Relaxed structures from a DFT study of Cr on C's site in SiC (P63mc)

They can include metastable forms and reference structures, such as a clean host or a free molecule. Learned potentials proposed many of the starting structures, and made any amorphous part.

A periodic cell (C47CrSi48, charge +3, atomic moments summing to 0.9 μB), relaxed in r2SCAN:
96
Lattice="0 0 10.0772 9.2335 5.3309 0 0 10.6619 0" pbc="T T T"
Si 3.069 5.34 0.003
Si 7.684 13.332 0.003
C 7.58 8.062 1.834
C 1.529 2.663 1.924
C 4.65 2.701 1.867
C 3.068 5.33 1.894
C 6.148 5.345 1.891
C 9.23 5.341 1.923
C 1.524 7.951 1.867
C 4.585 8.009 1.89
C 3.044 10.681 1.927
C 6.129 10.683 1.889
C 9.217 10.663 1.889
C 7.691 13.338 1.893
Si 9.062 7.206 2.278
Si 3.175 1.833 2.458
Si 7.661 4.44 2.537
Si 1.524 4.472 2.537
Si 4.611 4.464 2.521
Si 3.069 7.098 2.519
Si 6.103 7.112 2.504
Si 1.538 9.661 2.457
Si 4.612 9.776 2.536
Si 7.665 9.816 2.502
Si 9.211 12.432 2.521
Si 6.16 12.451 2.519
Cr 1.272 1.041 3.598
C 4.607 4.443 4.414
C 7.665 4.427 4.423
C 1.536 4.475 4.422
C 3.076 7.119 4.413
C 6.161 7.095 4.4
C 1.565 9.768 4.407
C 4.638 9.761 4.421
C 7.711 9.775 4.399
C 3.093 12.419 4.408
C 6.147 12.435 4.411
C 9.228 12.446 4.415
Si 4.627 2.681 5.059
Si 1.622 2.762 5.114
Si 0.003 5.35 5.057
Si 3.086 5.346 5.057
Si 6.141 5.319 5.058
Si 1.531 7.978 5.059
Si 4.601 7.996 5.055
Si 7.55 8.081 5.091
Si 3.145 10.624 5.097
Si 6.149 10.675 5.055
Si 7.685 13.312 5.057
Si 9.192 15.868 5.117
C 4.611 2.667 6.934
C 3.076 5.336 6.934
C 6.148 5.334 6.932
C 1.535 8.001 6.934
C 4.61 7.995 6.929
C 7.708 7.989 6.925
C 3.077 10.662 6.948
C 6.154 10.668 6.929
C 9.227 10.667 6.932
C 7.69 13.327 6.934
C 1.535 2.671 6.953
C 9.228 5.332 6.955
Si 1.54 0.889 7.563
Si 0.003 3.574 7.567
Si 3.088 3.569 7.574
Si 6.157 3.558 7.564
Si 1.537 6.218 7.564
Si 4.612 6.221 7.571
Si 7.679 6.209 7.568
Si 3.073 8.88 7.573
Si 6.128 8.902 7.554
Si 4.619 11.557 7.573
Si 7.692 11.555 7.57
Si 9.226 14.201 7.574
C 6.156 3.564 9.45
C 1.532 6.216 9.45
C 6.133 8.899 9.435
C 1.534 0.893 9.456
C 3.074 3.561 9.466
C 4.609 6.226 9.461
C 7.689 6.227 9.46
C 3.066 8.892 9.466
C 9.226 8.889 9.46
C 4.606 11.56 9.466
C 7.687 11.556 9.46
C 9.227 14.218 9.466
Si 7.659 8.018 10.016
Si 0.002 0.003 10.055
Si 1.538 2.664 10.055
Si 4.625 2.681 10.057
Si 6.143 5.335 10.076
Si 1.529 7.982 10.056
Si 4.601 8 10.074
Si 3.066 10.67 10.069
Si 6.146 10.675 10.074
Si 9.225 10.671 10.075

A periodic cell (C47CrSi48, charge +3, atomic moments summing to 2.4 μB), relaxed in r2SCAN:
96
Lattice="0 0 10.0772 9.2335 5.3309 0 0 10.6619 0" pbc="T T T"
Si 3.068 5.344 0.013
Si 6.141 5.333 0.005
Si 9.225 10.673 0.005
Si 7.679 13.329 0.01
C 7.546 8.079 1.81
C 1.511 2.65 1.935
C 4.632 2.694 1.88
C 3.063 5.332 1.902
C 6.148 5.338 1.896
C 9.23 5.354 1.923
C 1.521 7.973 1.881
C 4.583 8 1.885
C 3.094 10.652 1.869
C 6.136 10.687 1.884
C 9.223 10.664 1.895
C 7.688 13.339 1.899
Si 9.02 7.215 2.217
Si 1.567 9.714 2.444
Si 3.153 12.44 2.445
Si 7.666 4.439 2.539
Si 1.525 4.464 2.543
Si 4.604 4.459 2.525
Si 3.063 7.106 2.519
Si 6.094 7.107 2.505
Si 4.623 9.768 2.514
Si 7.664 9.822 2.503
Si 6.153 12.45 2.519
Si 9.213 12.439 2.525
Cr 1.148 1.133 3.681
C 4.598 4.448 4.418
C 7.655 4.428 4.433
C 1.533 4.483 4.434
C 3.068 7.136 4.413
C 6.157 7.097 4.398
C 1.538 9.818 4.411
C 4.623 9.769 4.409
C 7.708 9.774 4.397
C 3.053 12.419 4.409
C 6.136 12.433 4.412
C 9.22 12.452 4.419
Si 4.61 8.004 5.048
Si 7.641 8.026 5.048
Si 6.149 10.662 5.048
Si 4.617 2.684 5.059
Si 6.128 5.331 5.062
Si 3.086 5.363 5.065
Si 1.521 7.988 5.06
Si 3.132 10.634 5.098
Si 9.222 10.684 5.061
Si 7.672 13.301 5.063
Si 1.654 2.82 5.205
Si 9.149 15.813 5.204
C 4.606 2.671 6.935
C 3.074 5.34 6.942
C 6.146 5.335 6.938
C 1.529 8.005 6.935
C 4.61 7.997 6.921
C 7.712 7.986 6.923
C 3.078 10.663 6.95
C 6.154 10.668 6.921
C 9.225 10.668 6.937
C 7.685 13.326 6.939
C 1.544 2.679 7.006
C 9.223 5.324 7.003
Si 6.135 8.898 7.537
Si 3.099 3.58 7.602
Si 6.153 3.559 7.569
Si 1.534 6.221 7.57
Si 4.612 6.228 7.573
Si 7.67 6.218 7.583
Si 3.075 8.878 7.568
Si 9.225 8.906 7.583
Si 1.548 11.547 7.584
Si 4.623 11.559 7.568
Si 7.688 11.551 7.573
Si 9.221 14.186 7.598
C 6.121 8.906 9.418
C 3.074 3.564 9.486
C 6.152 3.563 9.457
C 1.531 6.22 9.458
C 4.609 6.223 9.463
C 7.683 6.232 9.469
C 3.066 8.884 9.453
C 9.218 8.889 9.47
C 1.541 11.55 9.468
C 4.614 11.564 9.453
C 7.689 11.556 9.462
C 9.224 14.215 9.481
Si 7.637 8.029 10.008
Si 1.533 2.663 10.061
Si 4.622 2.676 10.067
Si 9.232 5.336 10.055
Si 1.533 7.988 10.067
Si 4.6 7.998 10.069
Si 3.089 10.657 10.055
Si 6.147 10.676 10.069

A periodic cell (C47CrSi48, charge +4), relaxed in r2SCAN:
96
Lattice="0 0 10.0772 9.2335 5.3309 0 0 10.6619 0" pbc="T T T"
Si 6.122 5.31 0.004
Si 0 5.367 0.006
Si 3.111 10.641 0.005
C 1.55 2.671 1.909
C 4.617 2.665 1.863
C -0.001 5.341 1.879
C 3.079 5.329 1.864
C 6.145 5.323 1.877
C 1.537 7.994 1.863
C 4.616 7.996 1.863
C 7.681 8.001 1.908
C 3.087 10.654 1.878
C 6.154 10.659 1.863
C 7.695 13.324 1.863
C 9.231 15.977 1.908
Si 9.231 7.105 2.278
Si 4.605 4.434 2.5
Si 1.541 4.48 2.489
Si 3.076 7.107 2.49
Si 6.118 7.089 2.489
Si 1.568 9.749 2.489
Si 4.625 9.765 2.502
Si 7.689 9.809 2.489
Si 3.112 12.42 2.488
Si 6.155 12.435 2.491
Si 9.232 12.449 2.502
Si 7.661 15.079 2.489
C 4.615 4.44 4.397
C 1.549 4.485 4.38
C -0.001 7.109 4.399
C 3.077 7.11 4.386
C 6.112 7.094 4.379
C 1.569 9.743 4.379
C 4.617 9.771 4.398
C 7.684 9.814 4.379
C 3.12 12.425 4.379
C 6.156 12.434 4.387
C 7.662 15.071 4.379
Si 1.693 2.754 4.922
Si 7.541 8.082 4.927
Si 9.231 15.814 4.929
Si -0.001 5.344 5.019
Si 6.144 5.322 5.018
Si 3.1 5.351 5.016
Si 1.546 7.967 5.017
Si 4.587 8.004 5.015
Si 3.089 10.654 5.019
Si 6.134 10.68 5.017
Si 4.646 13.334 5.016
Si 7.687 13.295 5.016
Cr 0.003 1.779 6.051
C 0.004 0.035 6.917
C 1.508 2.645 6.921
C 3.068 5.333 6.902
C 6.134 5.317 6.911
C 0 5.354 6.913
C 1.548 8.005 6.904
C 4.62 7.984 6.902
C 7.728 7.979 6.915
C 3.101 10.648 6.912
C 6.169 10.662 6.904
C 4.616 13.315 6.902
C 7.688 13.334 6.902
Si 3.12 3.576 7.536
Si 0.001 8.834 7.537
Si 6.113 8.908 7.537
Si 1.547 6.234 7.552
Si 4.601 6.217 7.553
Si 3.088 8.87 7.553
Si 4.635 11.548 7.553
Si 7.688 11.565 7.553
Si 6.147 14.2 7.553
Si 7.584 6.152 7.655
Si 9.232 9.01 7.656
Si 1.649 11.483 7.657
C 3.071 3.549 9.427
C 1.539 6.223 9.435
C 4.613 6.215 9.435
C 0.001 8.889 9.427
C 3.083 8.883 9.435
C 6.162 8.88 9.426
C 4.621 11.546 9.435
C 7.697 11.553 9.435
C 6.152 14.212 9.435
C 0.001 3.562 9.488
C 7.688 6.213 9.487
C 1.547 11.544 9.489
Si 1.552 2.672 10.065
Si 3.073 5.338 10.06
Si 1.548 7.995 10.06
Si 4.612 7.987 10.059
Si 7.68 8.002 10.065
Si -0.001 10.643 10.065
Si 6.16 10.668 10.06
Si 4.621 13.318 10.059
Si 7.685 13.325 10.06

A periodic cell (C47CrSi48, charge +4, atomic moments summing to 1.7 μB), relaxed in r2SCAN:
96
Lattice="0 0 10.0772 9.2335 5.3309 0 0 10.6619 0" pbc="T T T"
Si 0.016 5.342 0.002
Si 3.094 5.347 0.001
Si 1.556 8.001 0.006
Si 3.096 10.669 0.002
Si 6.169 10.673 0.005
Si 4.639 13.332 0.001
C 1.657 2.733 1.84
C 0.022 5.325 1.895
C 9.23 5.337 1.924
C 3.111 5.355 1.894
C 6.194 5.352 1.931
C 1.539 8.009 1.897
C 4.566 8.043 1.865
C 7.698 7.99 1.922
C 3.085 10.683 1.895
C 6.168 10.653 1.896
C 4.654 13.342 1.894
C 7.71 13.257 1.865
Si 0.169 1.877 2.245
Si 6.033 7.177 2.426
Si 7.692 14.961 2.429
Si 4.62 4.443 2.542
Si 1.576 4.487 2.507
Si 0.027 7.093 2.525
Si 3.064 7.123 2.52
Si 1.572 9.773 2.539
Si 4.617 9.803 2.524
Si 7.711 9.802 2.538
Si 3.134 12.447 2.507
Si 6.162 12.418 2.52
Cr 7.91 6.341 3.512
C 4.609 4.437 4.426
C 1.537 4.45 4.404
C 7.688 4.452 4.402
C 0.014 7.118 4.418
C 3.093 7.119 4.413
C 6.166 7.096 4.402
C 1.566 9.784 4.427
C 4.632 9.78 4.417
C 7.718 9.791 4.426
C 3.084 12.432 4.404
C 6.171 12.444 4.413
Si 1.745 2.784 5.125
Si 6.097 5.295 5.107
Si 0.012 5.352 5.068
Si 3.098 5.354 5.065
Si 1.55 7.986 5.067
Si 4.605 8.024 5.064
Si 3.102 10.66 5.068
Si 6.152 10.677 5.067
Si 4.646 13.331 5.066
Si 7.713 13.301 5.065
Si 7.593 8.11 5.161
Si 0.045 10.515 5.16
C 1.536 2.663 6.938
C 0.016 5.341 6.938
C 3.09 5.343 6.936
C 1.552 8.002 6.939
C 4.633 8.001 6.937
C 3.095 10.669 6.938
C 6.167 10.668 6.939
C 4.634 13.329 6.936
C 7.707 13.337 6.938
C 0.011 0.006 6.975
C 6.165 5.335 6.954
C 7.707 8.001 6.975
Si 0.011 3.582 7.579
Si 3.124 3.579 7.567
Si 1.552 6.228 7.578
Si 4.624 6.231 7.579
Si 7.697 6.219 7.58
Si 0.017 8.865 7.587
Si 3.085 8.893 7.568
Si 6.148 8.908 7.586
Si 1.569 11.543 7.579
Si 4.631 11.556 7.578
Si 7.706 11.55 7.568
Si 6.17 14.214 7.58
C 3.111 3.572 9.444
C 1.552 0.899 9.467
C 0.016 3.559 9.467
C 1.555 6.227 9.466
C 4.635 6.232 9.471
C 7.706 6.225 9.464
C 0.012 8.887 9.475
C 3.082 8.899 9.453
C 6.164 8.893 9.474
C 7.71 11.545 9.453
C 4.632 11.559 9.466
C 6.177 14.223 9.472
Si 0.005 0.004 10.048
Si 1.583 2.69 10.018
Si 7.7 7.997 10.047
Si 6.172 5.34 10.064
Si 4.608 8.016 10.052
Si 7.708 13.308 10.053

A periodic cell (C47CrSi48, charge +4, atomic moments summing to 3.1 μB), relaxed in r2SCAN:
96
Lattice="0 0 10.0772 9.2335 5.3309 0 0 10.6619 0" pbc="T T T"
Si 0.012 5.347 0.007
Si 3.089 5.349 0
Si 1.56 7.998 0.011
Si 3.099 10.663 0.007
Si 6.168 10.678 0.011
Si 4.639 13.326 0
C 1.668 2.739 1.832
C 0.012 5.332 1.897
C 6.139 5.321 1.874
C 3.095 5.352 1.892
C 9.231 5.356 1.939
C 1.542 8.01 1.899
C 4.593 8.028 1.877
C 7.717 7.981 1.94
C 3.086 10.67 1.897
C 6.17 10.656 1.899
C 4.644 13.33 1.892
C 7.71 13.29 1.878
Si 0.164 1.871 2.028
Si 6.054 7.111 2.442
Si 7.646 15.014 2.442
Si 4.604 4.434 2.52
Si 1.562 4.491 2.512
Si 0.021 7.107 2.528
Si 3.072 7.119 2.522
Si 1.577 9.768 2.542
Si 4.627 9.791 2.528
Si 7.709 9.808 2.542
Si 3.132 12.433 2.512
Si 6.162 12.427 2.522
Cr 8.04 6.419 3.642
C 1.53 4.443 4.403
C 4.612 4.439 4.413
C 7.702 4.48 4.409
C 0.018 7.125 4.42
C 3.102 7.109 4.415
C 6.192 7.094 4.409
C 1.59 9.761 4.431
C 4.641 9.78 4.42
C 7.709 9.822 4.431
C 3.074 12.429 4.403
C 6.168 12.456 4.415
Si 1.64 2.723 5.096
Si 4.626 2.672 5.057
Si 3.089 5.335 5.057
Si 6.098 5.297 5.107
Si 0.018 5.36 5.067
Si 1.563 7.971 5.07
Si 4.608 8.021 5.064
Si 3.113 10.662 5.066
Si 6.146 10.695 5.069
Si 7.712 13.306 5.064
Si 7.594 8.172 5.2
Si 0.103 10.487 5.2
C 1.536 2.663 6.944
C 0.014 5.341 6.941
C 3.086 5.34 6.929
C 1.554 7.998 6.943
C 4.633 8.002 6.936
C 3.095 10.668 6.94
C 6.166 10.672 6.943
C 4.629 13.328 6.929
C 7.708 13.337 6.936
C 6.16 5.332 6.954
C 7.702 8.01 6.999
C 0.017 10.66 6.999
Si 0.018 3.583 7.583
Si 3.115 3.575 7.551
Si 1.553 6.224 7.578
Si 4.615 6.231 7.572
Si 7.691 6.216 7.576
Si 0.018 8.855 7.594
Si 3.087 8.892 7.572
Si 6.14 8.913 7.594
Si 1.574 11.549 7.582
Si 4.629 11.558 7.578
Si 7.706 11.552 7.572
Si 6.166 14.207 7.572
C 3.122 3.578 9.434
C 1.556 0.901 9.471
C 0.02 3.561 9.471
C 1.55 6.226 9.466
C 4.624 6.232 9.457
C 7.696 6.219 9.463
C 0.013 8.881 9.482
C 3.086 8.896 9.458
C 6.16 8.896 9.483
C 4.629 11.555 9.466
C 7.709 11.55 9.459
C 6.172 14.214 9.457
Si 1.604 2.702 9.996
Si 7.696 7.999 10.025
Si 0.003 10.66 10.025
Si 6.145 5.324 10.054
Si 4.609 8.006 10.065
Si 7.7 13.315 10.065

A periodic cell (C47CrSi48, charge +2, atomic moments summing to 1.6 μB), relaxed in r2SCAN:
96
Lattice="0 0 10.0772 9.2335 5.3309 0 0 10.6619 0" pbc="T T T"
Si 1.569 2.651 -0.001
Si 0.024 5.323 0.004
Si 3.088 5.31 0.003
Si 6.174 10.651 0.005
Si 4.631 13.298 0.002
Cr 8.035 6.03 1.362
C 1.601 2.695 1.893
C 0.018 5.304 1.893
C 3.1 5.341 1.889
C 6.157 5.322 1.89
C 1.515 7.992 1.87
C 4.605 7.995 1.882
C 7.695 7.982 1.9
C 6.155 10.621 1.89
C 3.067 10.67 1.871
C 4.644 13.316 1.89
C 7.694 13.254 1.892
Si 4.621 4.422 2.544
Si 1.572 4.456 2.533
Si 0.002 7.069 2.528
Si 3.079 7.108 2.526
Si 1.556 9.757 2.511
Si 4.613 9.76 2.525
Si 7.711 9.769 2.55
Si 3.108 12.442 2.529
Si 6.155 12.393 2.533
Si 6.094 7.131 2.581
Si 0.126 1.911 2.668
Si 7.631 14.93 2.656
C 1.557 4.434 4.42
C 4.627 4.43 4.425
C 0.008 7.085 4.416
C 3.088 7.1 4.41
C 6.166 7.094 4.439
C 1.531 9.771 4.394
C 4.624 9.757 4.408
C 7.705 9.759 4.429
C 3.095 12.432 4.416
C 6.165 12.415 4.42
C 0.035 1.789 4.494
C 7.693 15.059 4.488
Si 3.091 5.324 5.045
Si 1.546 7.974 5.025
Si 4.618 7.99 5.05
Si 0.01 10.646 5.05
Si 6.162 10.644 5.046
Si 3.095 10.655 5.024
Si 4.635 13.311 5.047
Si 1.584 2.675 5.076
Si 0.018 5.314 5.05
Si 6.157 5.311 5.065
Si 7.706 7.994 5.067
Si 7.703 13.275 5.072
C 1.572 2.661 6.942
C 0.021 5.311 6.932
C 3.101 5.314 6.928
C 6.173 5.311 6.948
C 1.565 7.974 6.907
C 4.634 7.98 6.928
C 0.029 10.636 6.928
C 3.103 10.639 6.906
C 6.175 10.639 6.929
C 4.637 13.307 6.93
C 7.709 13.29 6.94
C 7.715 7.977 6.952
Si 7.722 6.191 7.535
Si 0.026 8.837 7.518
Si 3.095 8.868 7.546
Si 1.587 11.541 7.517
Si 0.032 3.542 7.557
Si 3.11 3.542 7.569
Si 1.563 6.198 7.552
Si 4.628 6.208 7.553
Si 6.167 8.869 7.552
Si 4.641 11.53 7.551
Si 7.714 11.519 7.568
Si 6.175 14.184 7.553
C 4.619 6.212 9.448
C 7.727 6.18 9.448
C 0.04 8.804 9.403
C 3.098 8.867 9.447
C 6.159 8.874 9.448
C 1.622 11.549 9.402
C 4.648 11.53 9.45
C 6.173 14.181 9.448
C 0.034 3.545 9.453
C 3.106 3.539 9.462
C 1.564 6.192 9.45
C 7.716 11.525 9.462
Si 0.158 10.564 9.866
Si 6.09 5.27 10.032
Si 7.71 8.073 10.033
Si 1.571 7.956 10.058
Si 4.626 7.982 10.073
Si 3.122 10.643 10.058
Si 7.714 13.3 10.075

A periodic cell (C47CrSi48, charge +2, atomic moments summing to 3 μB), relaxed in r2SCAN:
96
Lattice="0 0 10.0772 9.2335 5.3309 0 0 10.6619 0" pbc="T T T"
Si 1.571 2.668 0.002
Si 0.025 5.321 0.006
Si 3.094 5.319 0.004
Si 4.635 7.979 0
Si 6.169 10.643 0.005
Si 4.632 13.301 0.005
Si 7.703 13.29 0.004
Cr 8.144 5.949 1.448
C 1.63 2.723 1.891
C 0.02 5.302 1.892
C 6.166 5.305 1.895
C 3.102 5.354 1.888
C 1.51 8 1.876
C 4.616 7.989 1.885
C 7.717 7.986 1.893
C 6.142 10.613 1.89
C 3.057 10.67 1.877
C 7.682 13.209 1.893
C 4.644 13.313 1.892
Si 4.62 4.425 2.535
Si 1.582 4.476 2.533
Si 0.005 7.061 2.53
Si 3.081 7.118 2.527
Si 1.514 9.78 2.518
Si 4.605 9.752 2.527
Si 7.703 9.768 2.535
Si 3.114 12.443 2.531
Si 6.141 12.373 2.534
Si 6.118 7.119 2.581
Si 0.156 1.974 2.657
Si 7.602 14.862 2.659
C 1.558 4.437 4.421
C 4.625 4.43 4.421
C 0.008 7.083 4.419
C 3.088 7.102 4.413
C 6.169 7.091 4.443
C 1.526 9.773 4.408
C 4.62 9.755 4.413
C 7.702 9.758 4.421
C 3.096 12.432 4.419
C 6.162 12.412 4.422
C 0.037 1.795 4.485
C 7.689 15.05 4.489
Si 0.015 5.311 5.048
Si 3.091 5.326 5.045
Si 1.544 7.976 5.026
Si 6.16 10.641 5.046
Si 0.005 10.65 5.043
Si 3.092 10.655 5.025
Si 4.635 13.312 5.049
Si 1.589 2.678 5.074
Si 6.153 5.309 5.062
Si 4.618 7.988 5.051
Si 7.704 7.998 5.062
Si 7.7 13.267 5.075
C 1.574 2.667 6.941
C 0.017 5.31 6.932
C 3.099 5.319 6.93
C 6.166 5.312 6.943
C 1.562 7.976 6.911
C 4.631 7.981 6.931
C 7.71 7.985 6.942
C 0.02 10.643 6.94
C 3.101 10.641 6.91
C 6.171 10.639 6.93
C 4.637 13.312 6.932
C 7.705 13.286 6.943
Si 7.699 6.21 7.523
Si 0.019 8.828 7.509
Si 1.593 11.553 7.507
Si 0.028 3.542 7.557
Si 3.112 3.549 7.57
Si 1.559 6.198 7.553
Si 4.627 6.209 7.558
Si 3.095 8.869 7.551
Si 6.164 8.871 7.558
Si 4.64 11.534 7.553
Si 7.711 11.514 7.571
Si 6.175 14.187 7.558
C 7.712 6.204 9.438
C 0.029 8.809 9.412
C 1.619 11.557 9.409
C 0.036 3.545 9.452
C 3.109 3.545 9.462
C 1.562 6.199 9.451
C 4.631 6.209 9.451
C 3.098 8.868 9.451
C 6.168 8.869 9.452
C 4.642 11.532 9.451
C 7.714 11.52 9.463
C 6.176 14.18 9.452
Si 0.115 10.594 9.692
Si 6.12 5.271 10.039
Si 7.723 8.045 10.038
Si 1.572 7.962 10.069
Si 3.119 10.64 10.069

A periodic cell (C47CrSi48, charge +4), relaxed in r2SCAN:
96
Lattice="0 0 10.0772 9.2335 5.3309 0 0 10.6619 0" pbc="T T T"
Cr 7.903 6.091 1.329
C 1.595 2.674 1.887
C 0.028 5.307 1.886
C 3.114 5.322 1.883
C 6.189 5.339 1.873
C 1.529 7.978 1.873
C 4.597 8 1.88
C 7.696 7.954 1.87
C 6.174 10.622 1.884
C 3.084 10.663 1.875
C 4.649 13.304 1.885
C 7.709 13.264 1.889
Si 1.573 4.443 2.54
Si 0.012 7.066 2.54
Si 3.09 7.08 2.538
Si 4.642 9.765 2.538
Si 3.111 12.435 2.542
Si 6.166 12.397 2.541
Si 0.131 1.878 2.639
Si 4.613 4.391 2.551
Si 6.052 7.159 2.608
Si 1.727 9.656 2.593
Si 7.731 9.793 2.552
Si 7.668 14.93 2.637
C 1.562 4.427 4.419
C 4.641 4.427 4.423
C 0.015 7.082 4.42
C 3.093 7.091 4.416
C 6.161 7.096 4.444
C 7.712 9.748 4.424
C 1.552 9.758 4.415
C 4.631 9.757 4.416
C 3.1 12.427 4.42
C 6.174 12.414 4.42
C 0.034 1.772 4.465
C 7.708 15.066 4.462
Si 3.093 5.316 5.048
Si 1.55 7.954 5.05
Si 0.02 10.642 5.05
Si 6.17 10.644 5.049
Si 3.113 10.662 5.05
Si 1.587 2.668 5.071
Si 0.026 5.309 5.051
Si 6.164 5.311 5.063
Si 4.61 7.993 5.063
Si 7.71 7.988 5.063
Si 4.642 13.304 5.051
Si 7.71 13.273 5.07
C 1.566 2.654 6.941
C 0.019 5.313 6.929
C 3.098 5.311 6.926
C 1.562 7.976 6.923
C 4.63 7.982 6.933
C 0.032 10.637 6.93
C 3.1 10.643 6.923
C 6.176 10.643 6.927
C 4.636 13.309 6.929
C 7.713 13.299 6.939
C 6.177 5.313 6.954
C 7.715 7.977 6.954
Si 0.035 3.549 7.545
Si 4.619 6.21 7.538
Si 7.732 6.192 7.513
Si 0.024 8.844 7.528
Si 6.159 8.878 7.539
Si 1.581 11.54 7.529
Si 6.172 14.178 7.544
Si 3.106 3.54 7.56
Si 1.56 6.197 7.552
Si 3.092 8.87 7.55
Si 4.641 11.534 7.552
Si 7.715 11.524 7.56
C 0.029 3.556 9.447
C 1.555 6.202 9.45
C 4.594 6.221 9.438
C 0.026 8.831 9.429
C 3.09 8.872 9.449
C 6.137 8.895 9.439
C 1.592 11.545 9.431
C 6.164 14.181 9.446
C 3.096 3.54 9.456
C 7.687 6.217 9.484
C 4.635 11.536 9.451
C 7.711 11.533 9.457
Si 0.137 10.573 9.927
Si 6.04 5.262 9.973
Si 7.691 8.121 9.975
Si 1.564 2.658 10.071
Si 0.02 5.336 10.074
Si 3.071 5.307 10.072
Si 1.57 7.962 10.055
Si 4.613 7.991 10.066
Si 3.117 10.64 10.056
Si 6.167 10.669 10.073
Si 4.617 13.298 10.073
Si 7.708 13.3 10.072

A periodic cell (C47CrSi48, charge +4, atomic moments summing to 1.5 μB), relaxed in r2SCAN:
96
Lattice="0 0 10.0772 9.2335 5.3309 0 0 10.6619 0" pbc="T T T"
Si 6.171 10.664 -0.001
Cr 7.818 6.14 1.333
C 1.609 2.686 1.882
C 0.028 5.306 1.886
C 3.111 5.329 1.885
C 6.169 5.314 1.895
C 1.53 7.976 1.877
C 4.592 8.004 1.879
C 7.709 7.989 1.89
C 6.165 10.621 1.887
C 3.085 10.664 1.878
C 7.705 13.245 1.883
C 4.649 13.305 1.885
Si 1.575 4.45 2.539
Si 0.017 7.064 2.537
Si 3.082 7.088 2.539
Si 4.63 9.769 2.54
Si 3.113 12.433 2.539
Si 6.16 12.392 2.54
Si 0.139 1.903 2.624
Si 4.601 4.391 2.554
Si 6.036 7.171 2.618
Si 1.677 9.684 2.574
Si 7.726 9.806 2.555
Si 7.661 14.908 2.618
C 1.563 4.428 4.419
C 4.638 4.426 4.426
C 0.016 7.082 4.418
C 3.092 7.093 4.418
C 6.161 7.097 4.449
C 1.552 9.758 4.418
C 4.63 9.757 4.419
C 7.712 9.752 4.426
C 3.101 12.426 4.419
C 6.173 12.414 4.42
C 0.034 1.766 4.456
C 7.716 15.068 4.45
Si 3.093 5.318 5.05
Si 1.55 7.96 5.047
Si 0.024 10.641 5.048
Si 3.109 10.659 5.048
Si 1.589 2.666 5.065
Si 0.028 5.311 5.051
Si 6.165 5.309 5.056
Si 4.607 7.994 5.066
Si 7.712 7.99 5.058
Si 6.168 10.643 5.051
Si 4.642 13.302 5.051
Si 7.713 13.273 5.063
C 1.567 2.653 6.94
C 0.022 5.314 6.928
C 3.099 5.311 6.928
C 6.176 5.31 6.949
C 1.561 7.977 6.925
C 4.63 7.981 6.937
C 0.027 10.639 6.936
C 3.099 10.642 6.927
C 6.176 10.643 6.928
C 4.637 13.306 6.929
C 7.713 13.299 6.937
C 7.717 7.98 6.95
Si 0.037 3.55 7.543
Si 4.62 6.208 7.538
Si 7.722 6.198 7.506
Si 0.024 8.843 7.527
Si 6.16 8.877 7.539
Si 1.581 11.54 7.529
Si 6.172 14.177 7.543
Si 3.109 3.54 7.559
Si 1.562 6.197 7.553
Si 3.092 8.87 7.555
Si 4.641 11.531 7.554
Si 7.716 11.521 7.558
C 0.037 3.555 9.445
C 1.562 6.197 9.449
C 4.608 6.218 9.44
C 0.03 8.816 9.438
C 6.146 8.885 9.44
C 1.603 11.546 9.444
C 6.168 14.174 9.445
C 3.102 3.538 9.454
C 7.731 6.193 9.483
C 3.093 8.869 9.452
C 4.641 11.531 9.451
C 7.714 11.527 9.454
Si 0.148 10.562 9.884
Si 6.04 5.249 9.986
Si 7.702 8.131 9.989
Si 1.571 2.661 10.072
Si 0.025 5.336 10.075
Si 3.077 5.305 10.075
Si 1.578 7.954 10.064
Si 4.618 7.989 10.067
Si 3.126 10.637 10.066
Si 4.619 13.293 10.074
Si 7.708 13.29 10.072
